Relaxed structures from a DFT study of these cases:
- O in place of one Si atom in the top plane of the Ni/Si-terminated NiSi(010) surface; axes b < a < c
- O in place of one Si atom 3.3 Å below the Ni/Si-terminated NiSi(010) surface; axes b < a < c
- O in place of one Si atom 5.0 Å below the Ni/Si-terminated NiSi(010) surface; axes b < a < c

They can include metastable forms, forms that only their symmetry keeps from distorting, and reference structures, such as a clean host or a free molecule. Many lattices were held, and may come from another functional. Learned potentials proposed many of the starting structures, and made any amorphous part.

A slab (28 Ni, 1 O and 27 Si atoms), relaxed in rev-vdW-DF2 with the first 16 atoms held:
56
Lattice="7.6088 0 0 -0.6272 7.5829 0 0 0 23.6" pbc="T T F"
Ni 6.301 1.15 5.5
Ni 0.941 2.583 5.5
Si 3.208 2.787 5.5
Si 6.317 3.427 5.5
Ni 2.183 4.942 5.5
Ni 4.431 6.374 5.5
Si 6.699 6.578 5.5
Si 2.199 7.218 5.5
Si 4.782 0.365 7.181
Si 0.283 1.005 7.181
Ni 2.55 1.209 7.181
Ni 4.799 2.641 7.181
Si 0.664 4.156 7.181
Si 3.774 4.796 7.181
Ni 6.041 5 7.181
Ni 0.681 6.433 7.181
Si 3.194 2.787 8.837
Si 6.318 3.417 8.841
Si 6.688 6.584 8.84
Si 2.206 7.2 8.83
Ni 6.29 1.142 8.869
Ni 0.928 2.571 8.858
Ni 2.173 4.926 8.868
Ni 4.422 6.365 8.877
Si 4.765 0.376 10.529
Si 0.282 0.993 10.532
Ni 2.541 1.198 10.502
Ni 4.787 2.651 10.534
Si 0.65 4.129 10.539
Si 3.775 4.798 10.535
Ni 6.055 5.002 10.521
Ni 0.687 6.429 10.511
Si 3.105 2.776 12.145
Ni 6.313 1.124 12.21
Si 6.369 3.414 12.172
Ni 2.14 4.918 12.165
Ni 4.445 6.396 12.162
Si 6.732 6.604 12.201
Si 2.217 7.196 12.187
Ni 0.877 2.545 12.273
Ni 4.76 2.665 13.608
Si 3.795 4.761 13.736
Ni 6.067 5.027 13.717
Ni 2.532 1.174 13.826
Ni 0.739 6.442 13.84
Si 4.834 0.432 13.926
Si 0.243 0.886 13.943
Si 0.575 4.176 14.002
Ni 4.426 6.246 15.323
Ni 2.268 4.811 15.353
Si 2.34 7.104 15.398
O 7.295 1.284 15.48
Ni 1.13 2.559 15.479
Si 3.358 2.706 15.526
Ni 5.516 1.954 15.823
Si 5.429 4.197 15.768

A slab (28 Ni, 1 O and 27 Si atoms), relaxed in rev-vdW-DF2 with the first 16 atoms held:
56
Lattice="7.6088 0 0 -0.6272 7.5829 0 0 0 23.6" pbc="T T F"
Ni 6.301 1.15 5.5
Ni 0.941 2.583 5.5
Si 3.208 2.787 5.5
Si 6.317 3.427 5.5
Ni 2.183 4.942 5.5
Ni 4.431 6.374 5.5
Si 6.699 6.578 5.5
Si 2.199 7.218 5.5
Si 4.782 0.365 7.181
Si 0.283 1.005 7.181
Ni 2.55 1.209 7.181
Ni 4.799 2.641 7.181
Si 0.664 4.156 7.181
Si 3.774 4.796 7.181
Ni 6.041 5 7.181
Ni 0.681 6.433 7.181
Si 3.191 2.79 8.831
Si 6.318 3.415 8.836
Si 6.685 6.586 8.832
Si 2.208 7.205 8.833
Ni 6.292 1.141 8.865
Ni 0.923 2.571 8.872
Ni 2.174 4.929 8.879
Ni 4.423 6.364 8.87
Si 4.786 0.381 10.524
Ni 2.54 1.21 10.501
Ni 4.795 2.642 10.512
Si 0.643 4.147 10.531
Si 3.798 4.778 10.52
Ni 6.054 5.005 10.519
Ni 0.677 6.433 10.504
Si 0.263 0.991 10.551
Ni 2.202 4.917 12.126
Si 2.195 7.203 12.137
Ni 0.9 2.569 12.176
Si 3.153 2.773 12.18
Si 6.315 3.395 12.176
Ni 4.428 6.393 12.162
Si 6.717 6.627 12.197
Ni 6.314 1.123 12.274
Ni 6.045 5.032 13.726
Ni 0.787 6.364 13.732
Si 4.66 0.471 13.77
Ni 4.743 2.708 13.781
Si 0.621 4.164 13.804
Ni 2.415 1.116 13.867
Si 3.791 4.843 13.873
Si 0.142 0.555 14.299
Ni 0.796 2.507 15.253
Ni 4.625 6.513 15.255
Si 3.081 2.767 15.383
Si 6.345 3.587 15.427
Ni 2.142 4.835 15.359
Si 2.366 7.048 15.386
Ni 5.949 1.406 15.488
O 6.332 7.357 15.632

A slab (28 Ni, 1 O and 27 Si atoms), relaxed in rev-vdW-DF2 with the first 16 atoms held:
56
Lattice="7.6088 0 0 -0.6272 7.5829 0 0 0 23.6" pbc="T T F"
Ni 6.301 1.15 5.5
Ni 0.941 2.583 5.5
Si 3.208 2.787 5.5
Si 6.317 3.427 5.5
Ni 2.183 4.942 5.5
Ni 4.431 6.374 5.5
Si 6.699 6.578 5.5
Si 2.199 7.218 5.5
Si 4.782 0.365 7.181
Si 0.283 1.005 7.181
Ni 2.55 1.209 7.181
Ni 4.799 2.641 7.181
Si 0.664 4.156 7.181
Si 3.774 4.796 7.181
Ni 6.041 5 7.181
Ni 0.681 6.433 7.181
Si 3.19 2.792 8.826
Si 6.321 3.417 8.839
Si 6.694 6.574 8.85
Si 2.204 7.203 8.832
Ni 6.291 1.138 8.87
Ni 0.928 2.576 8.862
Ni 2.17 4.931 8.868
Ni 4.426 6.363 8.877
Si 4.747 0.364 10.533
Si 0.286 0.995 10.519
Ni 2.544 1.214 10.491
Ni 4.781 2.634 10.501
Si 0.65 4.164 10.528
Si 3.787 4.769 10.511
Ni 6.06 4.989 10.534
Ni 0.693 6.458 10.539
Ni 6.282 1.119 12.128
Ni 2.172 4.956 12.13
Ni 4.404 6.348 12.116
Ni 0.932 2.569 12.17
Si 3.195 2.716 12.229
Si 6.318 3.347 12.164
Si 6.679 6.642 12.193
Si 2.269 7.274 12.246
Ni 6.043 5.026 13.645
Si 3.81 4.797 13.695
Ni 4.782 2.596 13.845
Si 0.61 4.222 13.792
Si 0.233 0.983 13.855
Ni 2.522 1.202 13.929
Ni 0.659 6.494 13.876
Si 2.845 7.116 15.091
Ni 2.184 4.98 15.233
Ni 0.9 2.606 15.293
Ni 6.217 1.09 15.364
Si 6.451 6.435 15.441
Si 3.146 2.91 15.47
Si 6.424 3.357 15.454
Ni 4.706 4.684 15.755
O 4.787 0.012 15.916

A slab (28 Ni, 1 O and 27 Si atoms), relaxed in rev-vdW-DF2 with the first 16 atoms held:
56
Lattice="7.6088 0 0 -0.6272 7.5829 0 0 0 23.6" pbc="T T F"
Ni 6.301 1.15 5.5
Ni 0.941 2.583 5.5
Si 3.208 2.787 5.5
Si 6.317 3.427 5.5
Ni 2.183 4.942 5.5
Ni 4.431 6.374 5.5
Si 6.699 6.578 5.5
Si 2.199 7.218 5.5
Si 4.782 0.365 7.181
Si 0.283 1.005 7.181
Ni 2.55 1.209 7.181
Ni 4.799 2.641 7.181
Si 0.664 4.156 7.181
Si 3.774 4.796 7.181
Ni 6.041 5 7.181
Ni 0.681 6.433 7.181
Si 3.189 2.793 8.831
Si 6.32 3.414 8.836
Si 6.692 6.574 8.848
Si 2.209 7.206 8.841
Ni 6.29 1.134 8.869
Ni 0.924 2.574 8.88
Ni 2.171 4.935 8.862
Ni 4.425 6.363 8.864
Si 0.272 0.988 10.535
Ni 2.548 1.202 10.505
Ni 4.785 2.63 10.493
Si 0.639 4.188 10.518
Si 3.785 4.796 10.521
Ni 6.05 4.988 10.516
Ni 0.696 6.457 10.541
Si 4.776 0.34 10.556
Ni 0.92 2.606 12.12
Ni 6.274 1.109 12.169
Si 3.194 2.8 12.153
Si 6.277 3.361 12.188
Ni 2.19 4.949 12.166
Ni 4.422 6.32 12.19
Si 6.677 6.588 12.196
Si 2.319 7.253 12.237
Si 0.327 0.959 13.746
Ni 2.508 1.283 13.75
Ni 6.014 4.98 13.75
Si 0.634 4.223 13.814
Si 3.774 4.75 13.841
Ni 0.767 6.469 13.763
Ni 4.65 2.565 13.88
Ni 6.216 1.055 15.139
Si 3.967 0.569 15.35
Ni 0.756 2.56 15.27
Si 6.277 3.325 15.302
Ni 2.188 4.941 15.349
Ni 4.5 6.309 15.25
Si 6.715 6.644 15.322
Si 2.958 2.843 15.542
O 3.43 1.622 16.62

A slab (28 Ni, 1 O and 27 Si atoms), relaxed in rev-vdW-DF2 with the first 16 atoms held:
56
Lattice="7.6088 0 0 -0.6272 7.5829 0 0 0 23.6" pbc="T T F"
Ni 6.301 1.15 5.5
Ni 0.941 2.583 5.5
Si 3.208 2.787 5.5
Si 6.317 3.427 5.5
Ni 2.183 4.942 5.5
Ni 4.431 6.374 5.5
Si 6.699 6.578 5.5
Si 2.199 7.218 5.5
Si 4.782 0.365 7.181
Si 0.283 1.005 7.181
Ni 2.55 1.209 7.181
Ni 4.799 2.641 7.181
Si 0.664 4.156 7.181
Si 3.774 4.796 7.181
Ni 6.041 5 7.181
Ni 0.681 6.433 7.181
Si 3.196 2.797 8.831
Si 6.32 3.412 8.835
Si 6.692 6.577 8.841
Si 2.21 7.197 8.823
Ni 6.289 1.137 8.873
Ni 0.927 2.578 8.876
Ni 2.172 4.929 8.869
Ni 4.426 6.361 8.87
Si 4.76 0.352 10.54
Si 0.282 0.984 10.518
Ni 2.541 1.208 10.47
Ni 4.784 2.638 10.518
Si 0.651 4.179 10.534
Si 3.787 4.789 10.523
Ni 6.058 4.993 10.509
Ni 0.695 6.453 10.527
Ni 6.28 1.125 12.122
Ni 0.91 2.589 12.152
Si 3.162 2.754 12.165
Si 6.299 3.385 12.185
Ni 2.198 4.951 12.181
Ni 4.421 6.33 12.157
Si 6.684 6.619 12.187
Si 2.295 7.262 12.194
Si 0.167 1.024 13.85
Ni 2.444 1.231 13.801
Ni 4.724 2.518 13.776
Si 0.632 4.207 13.833
Si 3.857 4.76 13.805
Ni 6.068 5.015 13.764
Ni 0.732 6.495 13.802
Si 2.667 7.29 15.147
Ni 6.083 0.981 15.346
Si 3.071 2.887 15.324
Si 6.267 3.306 15.338
Ni 2.21 5.025 15.267
Ni 0.823 2.594 15.352
Si 6.801 6.606 15.414
Ni 4.649 6.103 15.471
O 4.475 0.136 16.241

A slab (28 Ni, 1 O and 27 Si atoms), relaxed in rev-vdW-DF2 with the first 16 atoms held:
56
Lattice="7.6088 0 0 -0.6272 7.5829 0 0 0 23.6" pbc="T T F"
Ni 6.301 1.15 5.5
Ni 0.941 2.583 5.5
Si 3.208 2.787 5.5
Si 6.317 3.427 5.5
Ni 2.183 4.942 5.5
Ni 4.431 6.374 5.5
Si 6.699 6.578 5.5
Si 2.199 7.218 5.5
Si 4.782 0.365 7.181
Si 0.283 1.005 7.181
Ni 2.55 1.209 7.181
Ni 4.799 2.641 7.181
Si 0.664 4.156 7.181
Si 3.774 4.796 7.181
Ni 6.041 5 7.181
Ni 0.681 6.433 7.181
Ni 6.298 1.126 8.828
Si 6.324 3.413 8.81
Si 6.659 6.579 8.82
Si 2.203 7.183 8.809
Ni 0.934 2.595 8.872
Si 3.219 2.813 8.852
Ni 2.187 4.924 8.921
Ni 4.401 6.351 8.889
Ni 2.532 1.207 10.381
Ni 4.903 2.628 10.43
Si 4.707 0.394 10.503
Si 0.279 0.999 10.495
Si 0.607 4.195 10.502
Ni 6.009 4.991 10.522
Ni 0.629 6.459 10.468
Si 3.753 4.653 10.638
Ni 6.257 1.123 12.123
Ni 0.968 2.588 12.099
Si 6.362 3.353 12.135
O 3.293 3.631 12.08
Ni 2 5.166 12.139
Ni 4.378 6.407 12.139
Si 6.652 6.61 12.153
Si 2.132 7.411 12.181
Si 3.786 4.563 13.573
Ni 6.021 4.955 13.725
Si 4.765 0.401 13.815
Si 0.289 1.047 13.808
Si 0.59 4.161 13.769
Ni 0.601 6.45 13.827
Ni 4.961 2.61 13.913
Ni 2.55 1.206 13.969
Ni 2.199 4.878 15.155
Ni 4.368 6.241 15.18
Ni 0.927 2.606 15.344
Ni 6.323 1.071 15.399
Si 3.236 2.893 15.415
Si 6.587 6.569 15.406
Si 2.269 7.094 15.383
Si 6.396 3.428 15.51

A slab (28 Ni, 1 O and 27 Si atoms), relaxed in rev-vdW-DF2 with the first 16 atoms held:
56
Lattice="7.6088 0 0 -0.6272 7.5829 0 0 0 23.6" pbc="T T F"
Ni 6.301 1.15 5.5
Ni 0.941 2.583 5.5
Si 3.208 2.787 5.5
Si 6.317 3.427 5.5
Ni 2.183 4.942 5.5
Ni 4.431 6.374 5.5
Si 6.699 6.578 5.5
Si 2.199 7.218 5.5
Si 4.782 0.365 7.181
Si 0.283 1.005 7.181
Ni 2.55 1.209 7.181
Ni 4.799 2.641 7.181
Si 0.664 4.156 7.181
Si 3.774 4.796 7.181
Ni 6.041 5 7.181
Ni 0.681 6.433 7.181
Ni 6.292 1.127 8.847
Si 6.311 3.402 8.831
Si 6.677 6.577 8.828
Ni 0.935 2.575 8.866
Si 3.206 2.775 8.859
Ni 2.173 4.943 8.873
Ni 4.404 6.354 8.897
Si 2.194 7.235 8.86
Si 4.766 0.374 10.526
Si 0.287 0.98 10.492
Ni 4.848 2.65 10.499
Si 0.631 4.165 10.507
Si 3.772 4.707 10.532
Ni 6.044 4.999 10.501
Ni 0.672 6.443 10.508
Ni 2.583 1.216 10.578
Ni 6.295 1.143 12.143
Ni 4.418 6.317 12.134
O 2.852 2.415 12.198
Ni 0.953 2.607 12.159
Si 6.322 3.407 12.174
Ni 2.172 4.915 12.153
Si 6.679 6.592 12.178
Si 2.207 7.144 12.199
Si 4.805 0.358 13.81
Ni 2.583 1.217 13.797
Ni 4.799 2.628 13.789
Si 0.621 4.173 13.843
Si 3.769 4.734 13.814
Ni 6.023 4.986 13.821
Ni 0.648 6.447 13.842
Si 0.273 0.998 13.871
Ni 2.144 4.929 15.349
Ni 4.386 6.33 15.347
Ni 6.264 1.084 15.414
Ni 0.898 2.575 15.379
Si 3.175 2.879 15.444
Si 6.323 3.356 15.438
Si 2.272 7.206 15.418
Si 6.633 6.611 15.479

A slab (28 Ni, 1 O and 27 Si atoms), relaxed in rev-vdW-DF2 with the first 16 atoms held:
56
Lattice="7.6088 0 0 -0.6272 7.5829 0 0 0 23.6" pbc="T T F"
Ni 6.301 1.15 5.5
Ni 0.941 2.583 5.5
Si 3.208 2.787 5.5
Si 6.317 3.427 5.5
Ni 2.183 4.942 5.5
Ni 4.431 6.374 5.5
Si 6.699 6.578 5.5
Si 2.199 7.218 5.5
Si 4.782 0.365 7.181
Si 0.283 1.005 7.181
Ni 2.55 1.209 7.181
Ni 4.799 2.641 7.181
Si 0.664 4.156 7.181
Si 3.774 4.796 7.181
Ni 6.041 5 7.181
Ni 0.681 6.433 7.181
Ni 0.948 2.502 8.822
Si 3.169 2.835 8.816
Ni 2.158 4.949 8.772
Ni 4.403 6.399 8.841
Si 6.653 6.616 8.798
Si 2.181 7.204 8.833
Ni 6.291 1.183 8.871
Si 6.432 3.462 8.926
O -0.147 3.97 10.396
Si 4.729 0.408 10.481
Si 0.332 0.937 10.465
Ni 2.564 1.242 10.469
Ni 4.765 2.687 10.47
Si 3.628 4.814 10.488
Ni 5.854 5.145 10.487
Ni 0.635 6.413 10.467
Si 6.513 3.432 11.921
Ni 6.305 1.177 12.078
Si 3.181 2.813 12.139
Ni 4.406 6.414 12.12
Si 6.667 6.633 12.131
Si 2.172 7.211 12.128
Ni 0.979 2.437 12.153
Ni 2.163 4.945 12.201
Ni 6.065 4.956 13.643
Si 0.638 4.104 13.732
Si 4.802 0.393 13.793
Si 0.299 0.996 13.82
Ni 2.576 1.172 13.843
Ni 4.818 2.66 13.752
Si 3.815 4.783 13.763
Ni 0.648 6.413 13.769
Ni 6.291 1.122 15.337
Ni 0.921 2.566 15.337
Ni 2.156 4.887 15.261
Ni 4.422 6.322 15.3
Si 3.186 2.853 15.376
Si 6.39 3.426 15.406
Si 6.651 6.586 15.388
Si 2.285 7.125 15.385

A slab (28 Ni, 1 O and 27 Si atoms), relaxed in rev-vdW-DF2 with the first 16 atoms held:
56
Lattice="7.6088 0 0 -0.6272 7.5829 0 0 0 23.6" pbc="T T F"
Ni 6.301 1.15 5.5
Ni 0.941 2.583 5.5
Si 3.208 2.787 5.5
Si 6.317 3.427 5.5
Ni 2.183 4.942 5.5
Ni 4.431 6.374 5.5
Si 6.699 6.578 5.5
Si 2.199 7.218 5.5
Si 4.782 0.365 7.181
Si 0.283 1.005 7.181
Ni 2.55 1.209 7.181
Ni 4.799 2.641 7.181
Si 0.664 4.156 7.181
Si 3.774 4.796 7.181
Ni 6.041 5 7.181
Ni 0.681 6.433 7.181
Si 3.202 2.774 8.836
Si 6.369 3.413 8.825
Si 6.678 6.585 8.826
Si 2.212 7.193 8.811
Ni 6.292 1.139 8.853
Ni 0.931 2.546 8.873
Ni 2.175 4.893 8.887
Ni 4.419 6.357 8.863
Si 4.755 0.373 10.5
Si 0.3 0.951 10.493
Ni 2.557 1.194 10.488
Ni 4.847 2.648 10.493
O 0.963 4.48 10.483
Si 3.837 4.756 10.493
Ni 6.062 4.976 10.498
Ni 0.646 6.372 10.495
Ni 6.298 1.141 12.146
Ni 0.937 2.543 12.093
Ni 2.172 4.898 12.078
Ni 4.417 6.363 12.13
Si 3.203 2.762 12.152
Si 6.37 3.41 12.158
Si 6.682 6.589 12.17
Si 2.204 7.206 12.187
Si 4.783 0.371 13.828
Si 0.32 1.036 13.81
Ni 4.789 2.659 13.816
Si 0.685 4.142 13.789
Si 3.739 4.8 13.797
Ni 6.032 4.987 13.79
Ni 0.67 6.431 13.822
Ni 2.58 1.195 13.863
Ni 6.297 1.13 15.34
Ni 0.915 2.57 15.383
Si 6.395 3.417 15.445
Ni 2.147 4.91 15.383
Ni 4.4 6.338 15.354
Si 6.65 6.635 15.427
Si 3.173 2.871 15.468
Si 2.264 7.171 15.488
